Relaxed surfaces of CsScHgTe3 (Cmcm)

Miller indices refer to the conventional cell with roughly a = 4.3 Å, b = 16.8 Å, c = 11.3 Å. A slab's termination, or an adsorbate's site, needn't be the most stable one. Unless it was free, the lattice is the bulk crystal's, which may come from another functional.

A (010) slab (4 Cs, 4 Hg, 4 Sc and 12 Te atoms), relaxed in r2SCAN+rVV10:
24
Lattice="4.3487 0 0 0 11.4763 0 0 0 33.0117" pbc="T T F"
Cs 0 2.869 8.536
Te 2.174 0.398 10.325
Te 2.174 5.34 10.325
Te 0 8.607 11.193
Hg 2.174 2.869 11.613
Sc 0 5.799 12.347
Sc 0 11.416 12.347
Hg 2.174 8.607 13.017
Te 0 2.869 13.421
Te 2.174 6.155 14.329
Te 2.174 11.06 14.329
Cs 0 8.607 16.44
Cs 2.174 2.869 16.572
Te 0 0.416 18.683
Te 0 5.322 18.683
Te 2.174 8.607 19.591
Hg 0 2.869 19.995
Sc 2.174 0.061 20.665
Sc 2.174 5.678 20.665
Hg 0 8.607 21.399
Te 2.174 2.869 21.818
Te 0 6.136 22.686
Te 0 11.078 22.686
Cs 2.174 8.607 24.476

A (130) slab (8 Cs, 8 Hg, 8 Sc and 24 Te atoms), relaxed in r2SCAN+rVV10 with the first 22 atoms held:
48
Lattice="10.6053 0 0 0 11.4763 0 0 0 29.1098" pbc="T T F"
Cs 8.516 2.869 11.955
Te 1.752 2.869 12.194
Te 5.503 0.389 12.362
Te 5.503 5.349 12.362
Sc 2.581 0 12.841
Sc 2.581 5.738 12.841
Te 10.264 6.127 13.319
Te 10.264 11.088 13.319
Te 3.41 8.607 13.487
Cs 7.251 8.607 13.726
Hg 0.612 8.607 14.062
Hg 1.875 2.869 15.048
Cs 5.841 2.869 15.384
Te 9.683 2.869 15.623
Te 2.828 0.389 15.791
Te 2.828 5.349 15.791
Sc 10.511 0 16.269
Sc 10.511 5.738 16.269
Te 7.589 6.127 16.748
Te 7.589 11.088 16.748
Te 0.735 8.607 16.916
Cs 4.576 8.607 17.155
Cs 0.666 2.869 8.408
Hg 7.477 2.869 8.407
Te 7.932 0.265 8.649
Te 4.482 2.869 8.605
Te 7.932 5.473 8.649
Sc 5.235 5.757 9.603
Te 5.969 8.607 9.559
Sc 5.235 11.457 9.603
Te 2.323 6.116 9.901
Te 2.323 11.098 9.901
Cs 9.905 8.607 10.057
Hg 3.338 8.607 10.575
Hg 4.518 2.869 11.417
Hg 8.574 8.607 17.693
Hg 9.754 2.869 18.535
Cs 3.187 2.869 19.053
Te 0.164 0.378 19.209
Te 0.164 5.36 19.209
Sc 7.858 0.019 19.507
Sc 7.858 5.719 19.507
Te 7.123 2.869 19.55
Te 5.16 6.003 20.461
Te 8.61 8.607 20.505
Te 5.16 11.211 20.461
Cs 1.821 8.607 20.702
Hg 5.616 8.607 20.703

A (110) slab (6 Cs, 6 Hg, 6 Sc and 18 Te atoms), relaxed in r2SCAN+rVV10 with the first 12 atoms held:
36
Lattice="8.64 0 0 0 11.4763 0 0 0 28.6031" pbc="T T F"
Hg 7.774 2.869 12.399
Te 0.303 0.389 12.703
Te 0.303 5.349 12.703
Cs 2.449 8.607 13.261
Te 5.434 2.869 14.037
Sc 6.451 0 14.302
Sc 6.451 5.738 14.302
Te 7.468 8.607 14.566
Cs 1.813 2.869 15.342
Te 3.959 6.127 15.9
Te 3.959 11.088 15.9
Hg 5.129 8.607 16.204
Hg 0.796 2.869 8.071
Te 0.937 0.23 8.277
Te 0.937 5.508 8.277
Cs 3.383 8.607 8.884
Te 6.615 2.869 9.773
Te 8.071 8.607 9.778
Sc 7.554 0.072 10.27
Sc 7.554 5.666 10.27
Cs 3.004 2.869 10.944
Te 4.998 6.145 11.721
Te 4.998 11.069 11.721
Hg 6.326 8.607 11.963
Hg 6.576 2.869 16.64
Te 7.905 0.407 16.882
Te 7.905 5.331 16.882
Cs 1.259 8.607 17.659
Sc 5.349 5.81 18.333
Sc 5.349 11.404 18.333
Te 4.831 2.869 18.825
Te 6.287 8.607 18.83
Cs 0.879 2.869 19.719
Te 3.325 5.968 20.326
Te 3.325 11.246 20.326
Hg 3.466 8.607 20.532

A (131) slab (8 Cs, 8 Hg, 8 Sc and 24 Te atoms), relaxed in r2SCAN+rVV10 with the first 17 atoms held:
48
Lattice="10.6053 0 0 2.6748 11.9775 0 0 0 28.7974" pbc="T T F"
Te 4.427 11.967 12.027
Hg 3.287 5.934 12.174
Te 2.334 8.523 12.172
Te 5.503 2.318 12.898
Sc 2.581 2.553 13.467
Te 10.264 2.789 14.037
Te 5.503 8.561 14.763
Hg 4.55 11.15 14.761
Te 3.41 5.117 14.908
Cs 7.251 5.049 15.137
Sc 2.581 8.051 15.11
Cs 8.516 11.054 15.083
Te 12.358 10.985 15.312
Hg 11.217 4.953 15.459
Te 10.264 7.542 15.457
Te 2.828 1.336 16.183
Sc 10.511 1.572 16.753
Te 8.862 7.672 7.538
Te 10.841 10.626 8.073
Cs 0.932 0.857 8.378
Hg 7.8 1.238 8.393
Cs 2.093 7.293 8.487
Te 4.667 1.037 8.601
Sc 8.084 10.097 8.807
Te 5.174 9.406 8.922
Te 7.897 3.736 9.213
Hg 6.871 7.02 9.171
Sc 5.282 3.366 10.342
Te 2.4 3.817 10.611
Hg 4.507 0.211 11.312
Te 6.089 6.032 11.587
Te 8.214 9.595 11.622
Cs 9.938 6.016 11.721
Sc 5.222 9.095 11.842
Cs 8.559 0.098 11.86
Te 7.599 1.891 17.032
Te 2.772 7.476 18.007
Hg 12.438 10.047 18.147
Te 11.124 4.112 18.233
Sc 10.423 6.977 18.177
Cs 5.819 9.77 18.61
Te 7.683 6.399 18.715
Cs 4.346 3.884 18.872
Te 9.703 9.773 18.97
Te 0.224 0.323 19.375
Sc 8.003 0.445 19.372
Hg 8.024 3.797 19.397
Te 7.148 2.109 21.358

A (152) slab (10 Cs, 10 Hg, 10 Sc and 30 Te atoms), relaxed in r2SCAN+rVV10 with the first 18 atoms held:
60
Lattice="13.7156 0 0 6.8941 12.642 0 0 0 27.2768" pbc="T T F"
Te 9.628 12.26 11.679
Hg 12.48 12.2 11.808
Cs 14.569 5.852 11.866
Cs 16.236 11.648 13.004
Hg 4.61 5.3 13.062
Te 7.462 5.24 13.191
Te 17.588 7.953 13.233
Sc 3.374 1.873 13.638
Te 14.141 2.338 13.559
Sc 6.821 8.194 13.638
Te 6.323 1.408 13.718
Te 9.77 8.435 14.044
Te 6.181 11.148 14.086
Hg 9.033 11.088 14.215
Cs 11.122 4.74 14.273
Cs 12.789 10.536 15.41
Hg 14.878 4.188 15.469
Te 4.015 4.128 15.598
Te 11.333 2.59 7.535
Te 14.647 7.964 7.87
Cs 3.084 0.999 8.096
Te 10.9 9.997 8.507
Hg 12.205 7.412 8.726
Te 7.21 4.474 8.756
Hg 9.779 0.768 8.895
Sc 13.777 10.356 9.216
Te 6.512 0.659 9.307
Cs 4.366 7.209 9.337
Te 16.631 10.749 9.326
Sc 9.907 3.985 9.395
Hg 7.94 6.439 10.541
Cs 12.856 0.159 10.606
Te 10.883 6.252 10.811
Te 7.344 9.078 10.842
Te 3.84 3.442 11.144
Sc 10.249 9.377 11.236
Sc 6.776 2.893 11.252
Te 9.65 2.337 11.564
Te 13.182 9.487 11.875
Te 14.177 6.901 15.402
Te 10.814 1.409 15.713
Sc 13.688 0.853 16.025
Sc 17.109 7.011 16.04
Te 2.909 0.303 16.133
Te 6.299 7.31 16.434
Te 16.476 10.136 16.466
Cs 7.609 3.587 16.67
Hg 5.703 9.949 16.736
Cs 9.277 9.179 17.939
Sc 17.452 12.403 17.882
Te 13.953 3.087 17.97
Te 10.727 5.639 17.951
Sc 13.582 6.032 18.061
Hg 10.685 2.978 18.381
Te 20.148 11.914 18.52
Hg 15.154 8.975 18.551
Te 16.459 6.391 18.77
Cs 3.665 2.747 19.181
Te 12.711 8.424 19.407
Te 9.131 1.156 19.741

A (011) slab (6 Cs, 6 Hg, 6 Sc and 18 Te atoms), relaxed in r2SCAN+rVV10:
36
Lattice="4.3487 0 0 0 20.2828 0 0 0 31.4803" pbc="T T F"
Te 2.174 3.314 8.68
Hg 0 1.731 8.978
Te 0 19.326 9.542
Te 2.174 8.939 10.179
Cs 0 5.591 10.895
Cs 0 15.541 10.998
Sc 2.174 0.26 11.077
Sc 0 10.667 11.391
Te 2.174 12.553 11.598
Te 0 1.866 12.459
Hg 2.174 8.317 12.844
Te 2.174 18.16 12.803
Hg 0 19.758 13.818
Te 0 9.798 14.116
Te 2.174 5.93 14.209
Te 0 15.568 14.941
Sc 0 7.296 15.74
Cs 2.174 12.443 15.658
Sc 2.174 17.437 15.74
Cs 2.174 2.149 15.822
Te 0 19.307 16.54
Te 2.174 8.662 17.271
Te 0 4.794 17.364
Hg 0 15.117 17.662
Hg 2.174 6.275 18.636
Te 2.174 16.714 18.677
Te 0 12.726 19.021
Te 2.174 2.039 19.883
Sc 0 3.924 20.089
Sc 2.174 14.331 20.403
Cs 0 19.334 20.483
Cs 0 9.001 20.586
Te 2.174 5.653 21.301
Te 0 15.549 21.938
Hg 0 12.861 22.503
Te 2.174 11.278 22.801

A (132) slab (8 Cs, 8 Hg, 8 Sc and 24 Te atoms), relaxed in r2SCAN+rVV10 with the first 22 atoms held:
48
Lattice="10.6053 0 0 5.3496 13.3691 0 0 0 27.0436" pbc="T T F"
Cs 12.601 5.176 11.339
Te 8.178 1.32 11.44
Hg 5.961 5.003 11.627
Te 10.853 8.672 11.839
Sc 5.256 1.408 12.05
Sc 7.93 8.093 12.05
Te 5.008 7.514 12.261
Hg 9.899 11.182 12.473
Te 2.334 1.496 12.66
Cs 13.866 11.01 12.762
Te 7.102 10.887 12.967
Te 6.084 3.539 14.077
Cs 9.926 3.417 14.282
Te 10.853 12.93 14.384
Hg 3.287 3.244 14.571
Te 8.178 6.913 14.782
Sc 5.256 6.334 14.993
Sc 7.93 13.018 14.993
Te 2.334 5.755 15.205
Hg 7.225 9.423 15.416
Te 15.614 13.107 15.603
Cs 11.191 9.251 15.705
Te 9.097 2.813 7.244
Te 11.589 7.378 7.946
Hg 10.066 5.217 7.955
Cs 4.823 7.177 8.28
Te 13.272 10.489 8.536
Te 7.771 9.12 9.341
Sc 10.51 9.699 9.282
Cs 5.994 12.682 9.339
Sc 7.73 3.309 9.553
Te 4.917 3.28 9.674
Hg 12.615 12.785 9.685
Te 9.788 12.68 9.998
Te 8.77 5.416 10.992
Te 4.416 9.011 16.052
Te 3.398 1.747 17.046
Hg 11.176 1.641 17.359
Te 8.269 11.147 17.369
Sc 5.457 11.118 17.491
Cs 7.192 1.745 17.704
Te 5.415 5.307 17.703
Sc 2.677 4.727 17.762
Te 10.519 3.938 18.508
Cs 8.363 7.249 18.763
Te 12.202 7.049 19.097
Hg 13.725 9.21 19.089
Te 14.695 11.614 19.8
